Relaxed surfaces of MoV2N3 (P-62m)

Miller indices refer to the conventional cell with roughly a = 4.8 Å, c = 2.7 Å. A slab's termination, or an adsorbate's site, needn't be the most stable one. Unless it was free, the lattice is the bulk crystal's, which may come from another functional.

A (11-20) slab (5 Mo, 15 N and 10 V atoms), relaxed in r2SCAN with the first 12 atoms held:
30
Lattice="2.6952 0 0 0 8.3376 0 0 0 25.034" pbc="T T F"
N 1.348 1.432 10.523
N 1.348 4.169 10.451
N 1.348 6.906 10.523
V 0 1.39 12.104
Mo 0 4.169 12.104
V 0 6.948 12.104
N 1.348 0 12.858
N 1.348 2.737 12.93
N 1.348 5.6 12.93
Mo 0 0 14.511
V 0 2.779 14.511
V 0 5.558 14.511
Mo 0 4.169 7.34
V 0 1.39 7.394
V 0 6.948 7.394
N 1.348 0 7.967
N 1.348 2.724 8.102
N 1.348 5.614 8.102
Mo 0 0 9.704
V 0 2.781 9.691
V 0 5.557 9.691
N 1.348 1.427 15.313
N 1.348 4.169 15.253
N 1.348 6.911 15.313
V 0 1.365 16.934
Mo 0 4.169 16.938
V 0 6.973 16.934
N 1.348 0 17.521
N 1.348 2.751 17.583
N 1.348 5.587 17.583

A (11-21) slab (6 Mo, 18 N and 12 V atoms), relaxed in r2SCAN with the first 12 atoms held:
36
Lattice="5.5169 0 0 -0.7834 5.461 0 0 0 23.8914" pbc="T T F"
N 4.733 1.281 10.935
N 2.696 3.111 10.88
N 0.596 4.867 10.935
Mo 1.317 1.519 11.216
V 4.733 3.339 11.216
V 2.633 5.16 11.216
N 2.696 0.925 12.73
N 0.533 2.8 12.73
N 4.013 4.63 12.676
V 4.733 1.218 13.011
Mo 2.633 3.038 13.011
V 0.533 4.858 13.011
N 0.125 0.144 7.372
N 3.518 1.888 7.409
N 1.37 3.75 7.409
Mo 3.369 3.887 7.642
V 2.089 0.264 7.697
V -0.035 2.105 7.697
N 1.381 1.594 9.104
N 4.797 3.346 9.144
N 2.631 5.223 9.144
Mo 0.002 0.002 9.391
V 3.42 1.827 9.394
V 1.323 3.645 9.394
N 0.594 0.685 14.487
N 4.001 2.432 14.518
N 1.839 4.306 14.518
V 2.633 0.925 14.819
V 0.542 2.738 14.819
Mo 3.957 4.566 14.818
N 1.891 2.182 16.247
N 3.913 0.331 16.304
N -0.228 3.92 16.304
V 3.943 2.416 16.514
V 1.832 4.246 16.514
Mo 0.547 0.631 16.572

A (22-41) slab (10 Mo, 30 N and 20 V atoms), relaxed in r2SCAN with the first 24 atoms held:
60
Lattice="7.2269 0 0 2.4173 6.8106 0 0 0 24.675" pbc="T T F"
Mo 2.01 1.42 10.587
V 7.634 3.69 10.587
V 6.031 5.96 10.587
N 5.576 3.938 10.726
N 7.131 1.685 10.792
N 3.973 6.157 10.792
V 5.624 0.569 11.685
Mo 4.02 2.839 11.685
V 2.417 5.109 11.685
N 7.586 5.357 11.824
N 3.566 0.766 11.891
N 1.914 3.104 11.891
V 7.634 1.989 12.784
Mo 6.031 4.259 12.784
V 4.428 6.529 12.784
N 9.597 6.777 12.923
N 5.576 2.185 12.99
N 3.925 4.524 12.99
V 4.02 1.138 13.883
V 2.417 3.408 13.883
Mo 8.041 5.678 13.883
N 1.963 1.386 14.022
N 7.586 3.605 14.088
N 5.935 5.944 14.088
V 7.091 1.625 7.434
Mo 5.518 3.897 7.394
V 3.903 6.139 7.434
N 9.194 6.493 7.527
N 5.178 1.907 7.592
N 3.53 4.242 7.592
V 3.641 0.869 8.412
N 1.614 1.14 8.383
V 2.037 3.141 8.412
Mo 7.605 5.371 8.377
N 7.207 3.317 8.565
N 5.537 5.682 8.565
V 5.624 2.268 9.496
V 4.018 4.541 9.496
Mo 9.642 6.809 9.491
N 3.557 2.512 9.65
N 5.113 0.256 9.701
N 1.951 4.733 9.701
Mo 0.423 0.298 14.955
V 6.046 2.574 14.964
V 4.448 4.837 14.964
N 5.526 0.55 15.142
N 3.973 2.806 15.104
N 2.367 5.024 15.142
V 8.023 3.986 16.146
V 6.44 6.228 16.146
Mo 2.412 1.704 16.158
N 5.957 4.207 16.194
N 7.488 1.927 16.279
N 4.32 6.412 16.279
V 5.985 0.83 17.046
V 2.784 5.363 17.046
Mo 4.463 3.152 17.082
N 8.101 5.721 17.187
N 4.077 1.139 17.253
N 2.438 3.461 17.253

A (10-10) slab (4 Mo, 12 N and 8 V atoms), relaxed in r2SCAN with the first 8 atoms held:
24
Lattice="2.6952 0 0 0 4.8137 0 0 0 29.8657" pbc="T T F"
V 0 0 12.848
N 1.348 1.58 12.89
V 0 2.407 14.238
N 1.348 3.987 14.196
Mo 0 0 15.628
N 1.348 1.653 15.628
V 0 2.407 17.017
N 1.348 3.987 17.059
Mo 0 0.106 7.387
N 1.348 1.576 7.377
V 0 2.417 8.656
N 1.348 3.982 8.711
N 1.348 1.591 10.047
V 0 0 10.063
Mo 0 2.412 11.455
N 1.348 4.064 11.458
V 0 0.004 18.415
N 1.348 1.58 18.364
Mo 0 2.407 19.797
N 1.348 4.063 19.789
V 0 0.007 21.227
N 1.348 1.571 21.265
V 0 2.571 22.442
N 1.348 3.912 22.448

A (21-30) slab (7 Mo, 21 N and 14 V atoms), relaxed in r2SCAN with the first 16 atoms held:
42
Lattice="2.6952 0 0 0 12.736 0 0 0 25.5622" pbc="T T F"
V 0 6.368 10.967
N 1.348 10.659 10.982
V 0 3.639 11.492
N 1.348 7.848 11.523
Mo 0 0.91 12.017
N 1.348 5.146 11.969
V 0 10.917 12.542
N 1.348 2.472 12.558
V 0 8.187 13.067
N 1.348 12.396 13.099
N 1.348 9.694 13.545
Mo 0 5.458 13.593
V 0 2.729 14.118
N 1.348 7.02 14.134
V 0 0 14.643
N 1.348 4.209 14.675
Mo 0 12.729 7.39
N 1.348 1.396 7.873
V 0 10.044 7.922
V 0 7.274 8.429
N 1.348 11.451 8.386
N 1.348 8.76 8.736
Mo 0 4.601 8.957
V 0 1.811 9.357
N 1.348 6.15 9.41
N 1.348 3.288 9.915
V 0 11.82 9.926
N 1.348 0.601 10.412
Mo 0 9.094 10.441
N 1.348 1.511 15.106
Mo 0 9.99 15.174
V 0 7.21 15.742
N 1.348 11.561 15.678
V 0 4.573 16.249
N 1.348 8.715 16.289
N 1.348 6.014 16.597
Mo 0 1.85 16.758
N 1.348 3.342 17.147
V 0 11.895 17.275
N 1.348 0.58 17.674
V 0 9.325 17.728
N 1.348 10.602 18.101

A (21-31) slab (8 Mo, 24 N and 16 V atoms), relaxed in r2SCAN with the first 18 atoms held:
48
Lattice="5.5169 0 0 0.5332 7.2072 0 0 0 25.1944" pbc="T T F"
N 2.696 1.72 10.718
V 4.733 2.074 10.917
N 4.796 0.006 11.103
V 1.317 0.311 11.371
N 1.849 5.455 11.611
Mo 3.95 5.755 11.824
N 4.013 3.638 12.078
V 0.533 3.992 12.278
N 0.596 1.924 12.463
V 2.633 2.229 12.731
N 2.633 0.166 12.971
Mo 4.733 0.466 13.184
N 5.329 5.557 13.439
V 1.85 5.91 13.638
N 1.913 3.842 13.824
V 3.95 4.147 14.091
N 3.949 2.084 14.332
Mo 0.533 2.384 14.545
V 3.257 1.623 7.503
N 3.882 6.959 7.578
Mo 5.939 7.137 7.822
N 0.616 5.161 8.06
V 2.579 5.469 8.265
N 2.785 3.43 8.356
V 4.753 3.701 8.667
N 4.734 1.653 8.852
Mo 1.314 1.901 9.085
N 1.887 7.022 9.369
V 3.41 0.15 9.568
N 4.004 5.291 9.752
V 0.541 5.598 10
N 0.54 3.549 10.25
Mo 2.642 3.826 10.442
N 0.576 0.269 14.804
V 2.637 0.637 14.996
N 3.22 5.775 15.171
V 5.278 6.081 15.472
N 5.275 4.001 15.657
Mo 1.85 4.314 15.905
N 1.87 2.143 16.104
V 3.905 2.517 16.435
N 3.951 0.434 16.505
V 0.475 0.873 16.828
N 1.011 5.843 17.084
Mo 3.173 6.264 17.197
N 3.329 4.259 17.415
V 5.238 4.336 17.593
N 5.319 2.429 17.741
